Relaxed point defects in Si2N2O (Cmc21)

Each is one defect in a periodic cell, named by the atoms that it adds and removes. Nearby atoms may have rearranged, and its site needn't be the most stable one. Unless it was free, the lattice is the bulk crystal's, which may come from another functional.

Si in place of one O atom (N32O15Si33, charge +3, atomic moments summing to 0.6 μB), loosely relaxed in r2SCAN:
80
Lattice="8.885 -5.5016 0 -8.885 -5.5016 0 0 -5.5016 -9.7122" pbc="T T T"
N -2.359 -14.414 -9.076
N 2.365 -14.414 -9.077
N -6.949 -11.686 -9.065
N -1.927 -11.659 -9.08
N 1.926 -11.66 -9.079
N 6.952 -11.687 -9.066
N -2.492 -8.917 -9.081
N 2.49 -8.918 -9.082
O -4.407 -12.662 -8.648
O 4.407 -12.653 -8.639
O -0.001 -9.8 -8.562
Si -2.828 -12.906 -8.32
Si 2.83 -12.905 -8.319
Si -7.467 -10.173 -8.325
Si -1.561 -10.15 -8.32
Si 1.56 -10.151 -8.32
Si 7.47 -10.174 -8.324
Si -2.911 -7.428 -8.313
Si 2.912 -7.43 -8.313
N -7.052 -10.311 -6.66
N 7.053 -10.311 -6.66
N -2.499 -13.06 -6.649
N 2.498 -13.061 -6.649
N -1.951 -10.299 -6.647
N 1.95 -10.299 -6.647
N -2.556 -7.549 -6.648
N 2.557 -7.549 -6.648
O -0.001 -12.131 -6.156
O -4.489 -9.446 -6.178
O 4.49 -9.448 -6.178
O 0.001 -6.759 -6.151
Si -1.571 -11.818 -5.929
Si 1.571 -11.818 -5.928
Si -6.058 -9.092 -5.926
Si -2.929 -9.077 -5.936
Si 2.93 -9.077 -5.937
Si 6.058 -9.092 -5.926
Si -1.555 -6.354 -5.903
Si 1.556 -6.353 -5.903
N -1.913 -11.685 -4.226
N 1.914 -11.685 -4.226
N -6.398 -8.944 -4.245
N -2.533 -8.915 -4.247
N 2.535 -8.915 -4.248
N 6.399 -8.944 -4.245
N -1.945 -6.186 -4.236
N 1.946 -6.186 -4.236
O -4.467 -7.078 -3.693
O 4.468 -7.077 -3.691
O 0.001 -4.345 -3.719
Si -1.709 -10.172 -3.524
Si 1.71 -10.172 -3.524
Si -6.027 -7.456 -3.506
Si 6.029 -7.455 -3.507
Si -2.891 -7.389 -3.473
Si 2.891 -7.389 -3.473
Si -1.563 -4.681 -3.483
Si 1.564 -4.681 -3.483
O 0.001 -9.811 -3.277
N -1.912 -10.273 -1.762
N 1.914 -10.273 -1.762
N -6.415 -7.607 -1.82
N -2.499 -7.563 -1.799
N 2.498 -7.563 -1.8
N 6.418 -7.607 -1.821
N -1.941 -4.825 -1.808
N 1.941 -4.826 -1.808
Si 0.001 -9.892 -1.489
O 0.001 -11.693 -1.297
O -0.001 -6.703 -1.309
O -4.449 -3.928 -1.253
O 4.45 -3.932 -1.248
Si -2.91 -9.006 -0.982
Si 2.911 -9.005 -0.983
Si -7.18 -6.377 -1.003
Si 7.182 -6.378 -1.003
Si -1.562 -6.318 -1.037
Si 1.561 -6.318 -1.037
Si -2.862 -3.62 -1.024
Si 2.863 -3.621 -1.024

Si in place of one O atom (N32O15Si33, charge +1, atomic moments summing to 0.4 μB), loosely relaxed in r2SCAN:
80
Lattice="8.885 -5.5016 0 -8.885 -5.5016 0 0 -5.5016 -9.7122" pbc="T T T"
N -2.265 -14.431 -9.088
N 2.267 -14.43 -9.089
N -6.99 -11.69 -9.074
N -1.934 -11.659 -9.089
N 1.934 -11.66 -9.089
N 6.991 -11.691 -9.075
N -2.501 -8.92 -9.087
N 2.5 -8.92 -9.087
O -4.4 -12.701 -8.631
O 4.4 -12.695 -8.623
O 0 -9.814 -8.544
Si -2.808 -12.934 -8.337
Si 2.809 -12.934 -8.335
Si -7.588 -10.21 -8.297
Si -1.572 -10.15 -8.323
Si 1.571 -10.15 -8.323
Si 7.59 -10.211 -8.297
Si -2.89 -7.413 -8.325
Si 2.891 -7.414 -8.326
N -2.479 -13.074 -6.665
N 2.477 -13.074 -6.664
N -1.963 -10.31 -6.653
N 1.962 -10.311 -6.653
N -7.02 -10.324 -6.646
N 7.021 -10.324 -6.646
N -2.541 -7.556 -6.648
N 2.543 -7.555 -6.649
O -4.48 -9.425 -6.169
O 4.48 -9.426 -6.17
O 0.001 -6.74 -6.153
O -0.001 -12.126 -6.135
Si -1.579 -11.823 -5.911
Si 1.578 -11.823 -5.911
Si -6.056 -9.094 -5.924
Si -2.915 -9.079 -5.913
Si 2.915 -9.079 -5.914
Si 6.056 -9.094 -5.924
Si -1.56 -6.348 -5.895
Si 1.561 -6.348 -5.895
N -1.962 -11.69 -4.232
N 1.963 -11.691 -4.232
N -6.389 -8.928 -4.242
N -2.524 -8.94 -4.229
N 2.525 -8.94 -4.23
N 6.391 -8.929 -4.242
N -1.923 -6.186 -4.222
N 1.925 -6.186 -4.222
O 0.001 -9.854 -3.787
O -4.424 -7.091 -3.714
O 4.425 -7.092 -3.715
O 0.001 -4.328 -3.649
Si -1.576 -10.18 -3.541
Si 1.577 -10.18 -3.541
Si -5.991 -7.433 -3.487
Si -2.855 -7.418 -3.472
Si 2.856 -7.418 -3.472
Si 5.993 -7.434 -3.488
Si -1.578 -4.663 -3.473
Si 1.58 -4.663 -3.473
N -1.775 -10.295 -1.784
N 1.775 -10.294 -1.784
N -6.315 -7.558 -1.794
N -2.459 -7.569 -1.796
N 2.461 -7.568 -1.796
N 6.315 -7.558 -1.795
N -2.043 -4.801 -1.823
N 2.044 -4.802 -1.823
O 0 -6.427 -1.346
O 0 -1.285 -1.34
O -4.523 -3.938 -1.207
O 4.524 -3.938 -1.206
Si -1.585 -6.268 -1.053
Si 1.586 -6.267 -1.052
Si 0.002 -9.318 -1.025
Si -2.811 -9.06 -1.007
Si 2.812 -9.059 -1.008
Si -7.326 -6.408 -1.03
Si 7.327 -6.409 -1.03
Si -2.934 -3.577 -1.027
Si 2.934 -3.578 -1.028

Si in place of one O atom (N32O15Si33, charge +5, atomic moments summing to 0.5 μB), loosely relaxed in r2SCAN:
80
Lattice="8.885 -5.5016 0 -8.885 -5.5016 0 0 -5.5016 -9.7122" pbc="T T T"
N -2.547 -14.402 -9.103
N 2.549 -14.401 -9.103
N -6.873 -11.708 -9.068
N -1.904 -11.691 -9.076
N 1.905 -11.691 -9.076
N 6.875 -11.708 -9.068
N -2.521 -8.971 -9.085
N 2.521 -8.971 -9.085
O -4.436 -12.58 -8.597
O 4.437 -12.579 -8.596
O 0 -9.785 -8.603
Si -2.867 -12.855 -8.292
Si 2.868 -12.855 -8.292
Si -6.74 -10.258 -8.263
Si 6.741 -10.259 -8.263
Si -1.542 -10.177 -8.321
Si 1.542 -10.176 -8.321
Si -2.921 -7.518 -8.298
Si 2.922 -7.518 -8.298
N -2.505 -7.579 -6.654
N 2.505 -7.579 -6.654
N -2.525 -13.063 -6.632
N 2.526 -13.062 -6.632
N -6.891 -10.321 -6.635
N -1.912 -10.323 -6.643
N 1.912 -10.322 -6.643
N 6.892 -10.321 -6.635
O 0 -12.204 -6.153
O -4.437 -9.431 -6.19
O 4.437 -9.431 -6.19
O 0 -6.627 -6.199
Si -1.554 -11.843 -5.915
Si 1.555 -11.843 -5.914
Si -2.874 -9.095 -5.927
Si 2.875 -9.095 -5.928
Si -5.974 -9.048 -5.854
Si 5.975 -9.048 -5.854
Si -1.561 -6.36 -5.894
Si 1.561 -6.359 -5.894
N -1.899 -11.689 -4.212
N 1.9 -11.689 -4.212
N -6.367 -8.946 -4.206
N -2.533 -8.904 -4.24
N 2.535 -8.904 -4.24
N 6.368 -8.946 -4.206
N -1.93 -6.183 -4.235
N 1.931 -6.184 -4.235
O 0 -4.313 -3.796
O -4.473 -7.05 -3.706
O 4.474 -7.049 -3.704
Si -1.714 -10.168 -3.541
Si 1.715 -10.168 -3.541
Si -6.024 -7.441 -3.488
Si -2.9 -7.367 -3.485
Si 2.901 -7.367 -3.485
Si 6.025 -7.441 -3.488
Si -1.544 -4.676 -3.485
Si 1.545 -4.676 -3.486
O 0.001 -9.795 -3.304
N -1.899 -10.235 -1.758
N 1.9 -10.236 -1.758
N -6.429 -7.593 -1.806
N 6.43 -7.593 -1.807
N -2.533 -7.536 -1.806
N 2.532 -7.536 -1.806
N -1.865 -4.824 -1.799
N 1.865 -4.824 -1.8
Si 0.001 -9.872 -1.571
O 0 -6.805 -1.312
O -4.404 -3.954 -1.348
O 4.405 -3.956 -1.346
O 0.001 -11.623 -1.211
Si -2.983 -8.978 -1.06
Si 2.984 -8.977 -1.061
Si -7.167 -6.346 -1.01
Si -1.545 -6.334 -1.041
Si 1.544 -6.334 -1.041
Si 7.168 -6.346 -1.011
Si -2.825 -3.635 -1.049
Si 2.826 -3.635 -1.049

Si in place of one O atom (N32O15Si33, charge -1, atomic moments summing to 0.3 μB), loosely relaxed in r2SCAN:
80
Lattice="8.885 -5.5016 0 -8.885 -5.5016 0 0 -5.5016 -9.7122" pbc="T T T"
N -6.968 -11.704 -9.103
N -1.991 -11.722 -9.121
N 1.991 -11.722 -9.121
N 6.969 -11.705 -9.104
N -5.951 -9.002 -9.074
N -2.508 -8.953 -9.113
N 2.508 -8.952 -9.114
N 5.953 -9.003 -9.074
Si 0.001 -14.379 -9.019
O 0 -9.919 -8.63
O -4.516 -12.456 -8.515
O 4.517 -12.453 -8.513
Si -2.975 -12.938 -8.351
Si 2.976 -12.937 -8.35
Si -1.585 -10.216 -8.37
Si 1.585 -10.216 -8.37
Si -7.161 -10.119 -8.372
Si 7.163 -10.12 -8.371
Si -2.827 -7.428 -8.342
Si 2.828 -7.428 -8.342
N -2.525 -13.09 -6.684
N 2.525 -13.089 -6.683
N -6.832 -10.356 -6.668
N -1.932 -10.35 -6.689
N 6.833 -10.356 -6.669
N 1.931 -10.35 -6.689
N -2.433 -7.608 -6.68
N 2.434 -7.608 -6.679
O 0 -12.191 -6.137
O -4.399 -9.391 -6.12
O 4.399 -9.392 -6.12
O 0.001 -6.59 -6.144
Si -1.579 -11.863 -5.929
Si 1.579 -11.862 -5.928
Si -5.979 -9.091 -5.908
Si -2.823 -9.095 -5.917
Si 2.823 -9.095 -5.917
Si 5.979 -9.091 -5.908
Si -1.582 -6.321 -5.924
Si 1.583 -6.321 -5.923
N -1.958 -11.687 -4.256
N 1.959 -11.687 -4.255
N -6.393 -8.939 -4.244
N -2.458 -8.936 -4.248
N 2.46 -8.935 -4.247
N 6.394 -8.94 -4.244
N -1.955 -6.192 -4.245
N 1.957 -6.192 -4.244
O 0.001 -4.359 -3.762
O 0.001 -9.891 -3.655
O -4.442 -7.125 -3.725
O 4.444 -7.124 -3.725
Si -1.584 -10.19 -3.467
Si 1.586 -10.189 -3.467
Si -6.021 -7.433 -3.486
Si -2.865 -7.439 -3.487
Si 2.866 -7.438 -3.487
Si 6.023 -7.433 -3.487
Si -1.568 -4.687 -3.493
Si 1.569 -4.687 -3.494
N -2.027 -10.325 -1.813
N 2.027 -10.325 -1.812
N -6.434 -7.568 -1.824
N -2.508 -7.589 -1.811
N 2.509 -7.588 -1.811
N 6.435 -7.569 -1.825
N -1.924 -4.833 -1.822
N 1.924 -4.833 -1.822
O -4.365 -3.884 -1.498
O 4.365 -3.885 -1.497
O 0 -6.567 -1.424
O 0 -1.077 -1.365
Si -2.983 -9.088 -1.071
Si 2.984 -9.087 -1.071
Si -1.569 -6.355 -1.072
Si 1.569 -6.355 -1.072
Si -7.316 -6.303 -1.055
Si 7.317 -6.304 -1.055
Si -2.827 -3.579 -1.091
Si 2.827 -3.579 -1.091

Si in place of one O atom (N32O15Si33, charge -3, atomic moments summing to 0.4 μB), loosely relaxed in r2SCAN:
80
Lattice="8.885 -5.5016 0 -8.885 -5.5016 0 0 -5.5016 -9.7122" pbc="T T T"
Si -0.107 -14.224 -9.283
N -6.998 -11.685 -9.119
N -2.059 -11.689 -9.058
N 2.006 -11.707 -9.148
N 6.98 -11.684 -9.085
N -6.007 -9.023 -9.057
N -2.493 -8.933 -9.084
N 2.487 -8.927 -9.125
N 5.894 -9.016 -9.026
O -0.009 -9.939 -8.607
O 4.498 -12.476 -8.515
O -4.532 -12.447 -8.481
Si 2.946 -12.962 -8.365
Si 1.586 -10.209 -8.392
Si -7.418 -10.048 -8.417
Si 7.287 -10.042 -8.396
Si 2.804 -7.387 -8.357
Si -2.987 -12.948 -8.314
Si -1.608 -10.217 -8.347
Si -2.829 -7.401 -8.341
N 2.517 -13.074 -6.688
N -6.887 -10.337 -6.681
N -1.934 -10.33 -6.655
N 1.945 -10.343 -6.71
N 6.894 -10.334 -6.668
N -2.449 -7.585 -6.669
N 2.435 -7.601 -6.687
N -2.564 -13.081 -6.626
O -0.012 -12.155 -6.145
O -4.417 -9.377 -6.137
O 4.417 -9.414 -6.077
O 0.007 -6.642 -6.088
Si -1.594 -11.857 -5.917
Si 1.569 -11.852 -5.949
Si -6.01 -9.095 -5.94
Si -2.842 -9.076 -5.914
Si 2.836 -9.088 -5.934
Si 6.011 -9.11 -5.878
Si -1.573 -6.305 -5.917
Si 1.589 -6.303 -5.933
N 1.934 -11.677 -4.276
N -6.404 -8.927 -4.264
N 2.445 -8.93 -4.268
N 2.009 -6.188 -4.255
N -1.942 -11.705 -4.238
N 6.428 -8.98 -4.202
N -2.487 -8.942 -4.246
N -1.962 -6.204 -4.239
O -4.466 -7.108 -3.773
O 4.48 -7.168 -3.742
O 0.018 -4.392 -3.749
O -0.018 -9.877 -3.632
Si -1.613 -10.195 -3.457
Si 1.575 -10.181 -3.477
Si 2.898 -7.45 -3.497
Si 6.06 -7.469 -3.459
Si -6.04 -7.422 -3.506
Si -2.891 -7.435 -3.482
Si 1.593 -4.691 -3.498
Si -1.543 -4.743 -3.412
N 2.078 -10.34 -1.857
N -2.106 -10.37 -1.836
N -6.451 -7.557 -1.846
N -2.55 -7.595 -1.831
N 2.585 -7.595 -1.817
N 6.461 -7.611 -1.798
N 1.996 -4.822 -1.841
N -1.871 -4.92 -1.746
O 0.102 -6.505 -1.619
O 4.381 -3.845 -1.475
O -4.341 -3.922 -1.436
O -0.007 -1.069 -1.409
Si 1.629 -6.352 -1.112
Si -7.33 -6.279 -1.061
Si -2.781 -3.649 -1.063
Si 2.848 -3.549 -1.095
Si -2.949 -9.078 -1.031
Si 2.993 -9.11 -1.046
Si 7.316 -6.297 -1.036
Si -1.419 -6.608 -0.947

Si in place of one O atom (N32O15Si33, charge -5, atomic moments summing to 0.4 μB), loosely relaxed in r2SCAN:
80
Lattice="8.885 -5.5016 0 -8.885 -5.5016 0 0 -5.5016 -9.7122" pbc="T T T"
Si 0.085 -14.229 -9.294
N -6.978 -11.687 -9.087
N -2.037 -11.695 -9.093
N 1.991 -11.73 -9.074
N 6.981 -11.684 -9.098
N 2.461 -8.955 -9.099
N -2.487 -8.938 -9.106
N -5.919 -9.027 -9.045
N 6.01 -9.026 -9.025
O -4.52 -12.527 -8.482
O 4.511 -12.469 -8.463
O -0.013 -9.874 -8.489
Si -2.935 -12.938 -8.362
Si 2.942 -12.942 -8.358
Si 1.573 -10.26 -8.371
Si -1.602 -10.242 -8.362
Si -7.326 -10.041 -8.414
Si 7.439 -10.038 -8.4
Si -2.819 -7.4 -8.357
Si 2.806 -7.431 -8.354
N -2.538 -13.072 -6.654
N -6.874 -10.33 -6.693
N -1.949 -10.332 -6.656
N 1.941 -10.341 -6.662
N 6.852 -10.33 -6.678
N -2.428 -7.595 -6.682
N 2.401 -7.597 -6.686
N 2.551 -13.084 -6.645
O 0.003 -12.153 -6.082
O -4.408 -9.385 -6.069
O 4.394 -9.352 -6.096
O -0.014 -6.594 -6.065
Si 1.599 -11.858 -5.917
Si -1.59 -11.85 -5.918
Si -6.008 -9.098 -5.889
Si -2.825 -9.068 -5.9
Si 2.81 -9.071 -5.91
Si 5.995 -9.09 -5.911
Si -1.606 -6.284 -5.919
Si 1.578 -6.289 -5.922
N -2.051 -6.158 -4.267
N 2.036 -6.162 -4.277
N -1.97 -11.683 -4.242
N 1.988 -11.692 -4.243
N -6.413 -8.954 -4.217
N -2.433 -8.911 -4.238
N 2.44 -8.918 -4.246
N 6.402 -8.937 -4.238
O 0 -4.347 -3.895
O -4.438 -7.173 -3.652
O 4.446 -7.149 -3.726
O 0.007 -9.949 -3.631
Si 1.609 -10.19 -3.452
Si 6.024 -7.445 -3.468
Si -1.543 -4.703 -3.49
Si -1.595 -10.184 -3.449
Si -6.028 -7.463 -3.447
Si -2.831 -7.424 -3.41
Si 2.847 -7.42 -3.433
Si 1.532 -4.734 -3.44
O -0.012 -6.783 -2.429
N -2.1 -10.338 -1.832
N 2.104 -10.349 -1.831
N -6.465 -7.583 -1.796
N -2.469 -7.563 -1.751
N 2.533 -7.577 -1.783
N 6.445 -7.57 -1.811
N 1.815 -4.858 -1.785
N -1.823 -4.816 -1.821
O -4.336 -3.911 -1.469
O 4.351 -3.864 -1.416
O -0.005 -1.05 -1.391
Si -1.153 -6.381 -1.114
Si -2.78 -3.616 -1.089
Si 2.761 -3.647 -1.082
Si 2.995 -9.055 -1.048
Si -2.966 -9.048 -1.019
Si 1.072 -6.617 -1.018
Si -7.319 -6.279 -1.034
Si 7.308 -6.274 -1.037

Si in place of one N atom (N31O16Si33, charge +1), loosely relaxed in r2SCAN:
80
Lattice="8.885 -5.5016 0 -8.885 -5.5016 0 0 -5.5016 -9.7122" pbc="T T T"
N 2.538 -14.297 -9.151
N -2.371 -14.499 -9.084
N -1.92 -11.729 -9.086
N 7.043 -11.75 -9.066
N -6.764 -11.592 -9.116
N 1.938 -11.578 -9.139
N -2.563 -8.973 -9.089
N 2.429 -8.85 -9.132
O 4.483 -12.481 -8.736
O -0.06 -9.812 -8.567
O -4.374 -12.723 -8.533
Si 2.918 -12.766 -8.405
Si 1.523 -10.087 -8.363
Si -2.895 -7.45 -8.36
Si -2.792 -12.988 -8.319
Si 7.342 -10.261 -8.306
Si -1.618 -10.201 -8.333
Si -6.991 -10.112 -8.302
Si 2.913 -7.409 -8.333
O 0.146 -15.383 -8.191
N -2.382 -13.161 -6.659
N 2.635 -12.854 -6.711
N -2.042 -10.372 -6.671
N 1.925 -10.201 -6.697
N -2.698 -7.624 -6.662
N 2.486 -7.494 -6.675
N -1.838 -4.914 -6.593
Si 0.505 -4.319 -6.379
O 0.043 -12.077 -6.225
O -4.607 -9.506 -6.213
O 4.469 -9.389 -6.203
Si -6.128 -8.917 -6.02
O -0.18 -7.199 -5.993
Si -1.539 -11.848 -5.915
Si 1.603 -11.705 -5.947
Si -3.024 -9.167 -5.918
Si 6.038 -9.122 -5.878
Si 2.894 -9.015 -5.931
Si 1.302 -6.483 -5.88
Si -1.666 -6.535 -5.845
N 1.946 -11.613 -4.265
N -6.447 -8.879 -4.3
N 2.515 -8.881 -4.261
N 1.927 -6.163 -4.279
N -1.883 -11.727 -4.239
N -2.592 -8.998 -4.245
N 6.373 -8.978 -4.214
N -1.999 -6.238 -4.2
O -0.021 -9.794 -3.736
O -4.464 -7.114 -3.739
O 4.483 -7.065 -3.74
O -0.034 -4.39 -3.687
Si -1.58 -10.192 -3.498
Si 1.561 -10.107 -3.508
Si -2.918 -7.485 -3.453
Si -6.045 -7.379 -3.521
Si 2.899 -7.367 -3.519
Si 6.044 -7.44 -3.479
Si -1.609 -4.732 -3.454
Si 1.573 -4.652 -3.516
N 1.963 -4.765 -1.855
N -1.939 -10.369 -1.814
N 1.939 -10.249 -1.832
N -2.489 -7.625 -1.793
N 6.443 -7.603 -1.809
N -6.36 -7.522 -1.838
N 2.517 -7.495 -1.847
N -1.978 -4.865 -1.791
O -4.445 -3.873 -1.36
O 0.009 -6.639 -1.325
O 4.451 -3.907 -1.209
O 0.069 -1.122 -1.234
Si 2.885 -9.002 -1.117
Si -1.568 -6.365 -1.051
Si 7.365 -6.365 -1.06
Si -7.243 -6.262 -1.069
Si 1.574 -6.267 -1.097
Si -2.875 -3.6 -1.06
Si 2.873 -3.532 -1.072
Si -2.845 -9.133 -1.039

Si in place of one N atom (N31O16Si33, charge +3), loosely relaxed in r2SCAN:
80
Lattice="8.885 -5.5016 0 -8.885 -5.5016 0 0 -5.5016 -9.7122" pbc="T T T"
N -2.438 -14.451 -9.119
N 2.523 -14.415 -9.104
N -6.906 -11.677 -9.077
N -1.911 -11.712 -9.097
N 1.947 -11.679 -9.115
N 7.007 -11.713 -9.085
N -2.516 -8.96 -9.093
N 2.495 -8.94 -9.116
O -4.408 -12.646 -8.566
O -0.009 -9.833 -8.598
O 4.48 -12.562 -8.547
Si -2.832 -12.938 -8.356
Si 2.901 -12.883 -8.372
Si -1.568 -10.192 -8.355
Si 1.555 -10.171 -8.368
Si 7.255 -10.215 -8.373
Si 2.903 -7.463 -8.371
Si -7.125 -10.188 -8.292
Si -2.844 -7.457 -8.349
O 0.064 -15.288 -8.12
N -2.432 -13.124 -6.672
N 2.474 -13.075 -6.698
N -1.954 -10.34 -6.679
N 1.917 -10.313 -6.686
N -2.452 -7.59 -6.669
N 2.517 -7.573 -6.693
N 6.993 -10.267 -6.621
Si -0.153 -3.78 -6.335
O -0.001 -12.18 -6.213
O -4.458 -9.441 -6.222
O 4.417 -9.447 -6.194
O 0.044 -6.353 -6.2
Si -1.574 -11.818 -5.906
Si 1.566 -11.802 -5.918
Si -2.867 -9.113 -5.912
Si 2.848 -9.103 -5.912
Si 5.929 -9.054 -5.864
Si -5.973 -9.017 -5.907
Si -1.588 -6.371 -5.874
Si 1.634 -6.389 -5.9
N 1.935 -11.672 -4.253
N -6.424 -8.929 -4.268
N 2.494 -8.922 -4.251
N 2.005 -6.153 -4.277
N -1.913 -11.707 -4.238
N -2.531 -8.967 -4.242
N 6.396 -8.954 -4.233
N -1.944 -6.216 -4.231
O -0.005 -9.821 -3.761
O -4.451 -7.117 -3.782
O 4.476 -7.117 -3.771
O -0.015 -4.407 -3.748
Si -1.563 -10.184 -3.49
Si 1.556 -10.159 -3.489
Si -2.894 -7.458 -3.48
Si -6.02 -7.401 -3.493
Si 2.915 -7.43 -3.488
Si 6.039 -7.428 -3.468
Si 1.573 -4.672 -3.474
Si -1.596 -4.71 -3.45
N -1.917 -10.345 -1.814
N 1.93 -10.314 -1.814
N -6.361 -7.57 -1.818
N -2.507 -7.593 -1.816
N 2.517 -7.563 -1.826
N 6.397 -7.59 -1.802
N -1.948 -4.846 -1.797
N 1.944 -4.82 -1.825
O 0.007 -6.681 -1.334
O -4.441 -3.922 -1.323
O 4.454 -3.944 -1.285
O 0.027 -1.18 -1.272
Si -2.862 -9.11 -1.086
Si 2.883 -9.083 -1.091
Si -1.562 -6.361 -1.064
Si 7.339 -6.358 -1.078
Si -7.293 -6.329 -1.071
Si 1.57 -6.334 -1.075
Si -2.874 -3.602 -1.055
Si 2.885 -3.591 -1.072

Si in place of one N atom (N31O16Si33, charge +5), loosely relaxed in r2SCAN:
80
Lattice="8.885 -5.5016 0 -8.885 -5.5016 0 0 -5.5016 -9.7122" pbc="T T T"
N -1.946 -11.747 -9.16
N -2.649 -14.474 -9.111
N 1.969 -11.688 -9.098
N 7.027 -11.697 -9.083
N -2.469 -8.985 -9.114
N 2.479 -8.901 -9.098
N 2.583 -14.399 -9.044
N -7.017 -11.612 -9.023
O -0.067 -15.143 -8.754
O 0.013 -9.881 -8.706
O 4.528 -12.573 -8.629
O -4.493 -12.521 -8.579
Si 7.282 -10.141 -8.456
Si -7.413 -10.038 -8.542
Si -2.936 -12.917 -8.388
Si -1.529 -10.246 -8.421
Si 1.56 -10.173 -8.384
Si -2.804 -7.465 -8.397
Si 2.973 -12.86 -8.328
Si 2.837 -7.388 -8.339
N -2.516 -13.102 -6.704
N -1.774 -10.407 -6.71
N 1.853 -10.338 -6.678
N 2.553 -7.656 -6.67
N -2.441 -7.608 -6.714
N 2.709 -12.967 -6.599
N 7.286 -10.222 -6.604
O 0.063 -12.569 -6.077
O 4.512 -9.63 -6.129
O -4.322 -9.463 -6.123
Si -2.69 -9.17 -5.97
Si 2.949 -9.201 -6.003
Si 0.162 -3.976 -5.991
Si -1.532 -11.918 -5.922
Si 1.595 -11.841 -5.896
Si 6.019 -9.065 -5.907
O 0.059 -6.784 -5.948
Si -1.539 -6.438 -5.898
Si -5.374 -8.464 -5.481
Si 1.519 -7.208 -5.417
N 2.305 -8.709 -4.386
N -1.846 -11.709 -4.253
N -2.425 -8.97 -4.299
N 6.444 -8.92 -4.269
N -6.539 -8.831 -4.266
N -2.076 -6.2 -4.294
N 1.972 -11.556 -4.225
N 2.04 -6.17 -4.191
O -0.014 -4.414 -4.218
O -4.569 -7.439 -4.136
O 4.547 -7.135 -3.757
O -0.013 -9.756 -3.687
Si -2.906 -7.518 -3.561
Si -1.556 -10.193 -3.472
Si 1.533 -10.063 -3.452
Si 6.117 -7.418 -3.466
Si -1.655 -4.727 -3.534
Si 1.606 -4.678 -3.528
Si -6.158 -7.347 -3.404
Si 3.021 -7.337 -3.381
N -2.634 -7.583 -1.878
N -1.841 -4.846 -1.866
N -1.993 -10.333 -1.821
N 1.989 -10.238 -1.798
N 6.468 -7.598 -1.811
N -6.341 -7.488 -1.751
N 2.597 -7.527 -1.76
N 1.792 -4.768 -1.839
O -0.005 -6.782 -1.358
O 4.344 -3.968 -1.403
O -4.367 -3.934 -1.354
O 0.034 -1.075 -1.36
Si -2.985 -9.123 -1.102
Si -1.577 -6.408 -1.12
Si 1.534 -6.341 -1.056
Si 7.342 -6.322 -1.071
Si -2.793 -3.608 -1.079
Si 2.811 -3.573 -1.058
Si 2.984 -9.05 -1.034
Si -7.312 -6.246 -1.036

Si in place of one N atom (N31O16Si33, charge -1), loosely relaxed in r2SCAN:
80
Lattice="8.885 -5.5016 0 -8.885 -5.5016 0 0 -5.5016 -9.7122" pbc="T T T"
N 6.894 -11.775 -9.16
O -0.15 -15.441 -9.116
N -2.586 -14.481 -9.118
N 2.43 -14.373 -9.115
N -1.907 -11.737 -9.116
N -6.932 -11.626 -9.1
N 1.973 -11.634 -9.059
N -2.494 -9.001 -9.13
N 2.511 -8.867 -9.065
O 4.436 -12.667 -8.72
O 0.01 -9.848 -8.585
O -4.424 -12.553 -8.531
Si 7.265 -10.249 -8.469
Si -7.506 -10.093 -8.459
Si -2.861 -12.957 -8.356
Si -1.555 -10.217 -8.363
Si -2.905 -7.497 -8.39
Si 2.88 -12.903 -8.323
Si 1.595 -10.121 -8.319
Si 2.866 -7.337 -8.306
N 6.948 -10.44 -6.766
N -2.384 -13.14 -6.711
N -1.949 -10.374 -6.697
N -2.602 -7.633 -6.707
N 2.718 -12.903 -6.612
N 1.962 -10.226 -6.646
N 2.514 -7.478 -6.63
Si 0.911 -4.292 -6.372
O 0.093 -12.087 -6.178
O -4.471 -9.512 -6.171
O 4.482 -9.355 -6.173
Si 6.086 -9.145 -5.968
O -0.101 -7.131 -6.045
Si -1.587 -6.463 -5.952
Si -1.5 -11.869 -5.948
Si 1.669 -11.754 -5.898
Si -2.905 -9.152 -5.942
Si 2.909 -8.998 -5.904
Si -5.996 -8.995 -5.836
Si 1.382 -6.388 -5.83
N -1.902 -11.726 -4.28
N -2.51 -8.962 -4.272
N 6.452 -8.981 -4.295
N -1.905 -6.2 -4.275
N 1.994 -11.649 -4.212
N 2.523 -8.907 -4.226
N 1.928 -6.197 -4.161
N -6.229 -8.898 -4.098
O 4.484 -7.13 -3.754
O -0.001 -9.852 -3.731
O -4.376 -7.006 -3.665
Si -1.573 -10.205 -3.518
Si 1.583 -10.142 -3.48
Si 6.056 -7.475 -3.537
Si -2.821 -7.436 -3.502
Si 2.902 -7.405 -3.461
Si -1.525 -4.705 -3.492
O 0.044 -4.31 -3.527
Si -5.945 -7.364 -3.422
Si 1.643 -4.645 -3.443
N -1.992 -10.385 -1.859
N 6.426 -7.649 -1.868
N 1.93 -10.274 -1.808
N -2.402 -7.631 -1.844
N -6.349 -7.501 -1.763
N 2.56 -7.528 -1.785
N -1.982 -4.892 -1.841
N 1.996 -4.786 -1.758
O 0.054 -6.631 -1.291
O -4.453 -3.926 -1.293
O 4.442 -3.85 -1.335
O 0.013 -1.169 -1.338
Si -2.865 -9.111 -1.095
Si -1.53 -6.369 -1.073
Si 7.316 -6.386 -1.106
Si -2.871 -3.636 -1.088
Si 2.869 -9.048 -1.044
Si -7.315 -6.283 -1.047
Si 1.624 -6.292 -1.028
Si 2.884 -3.519 -1.027
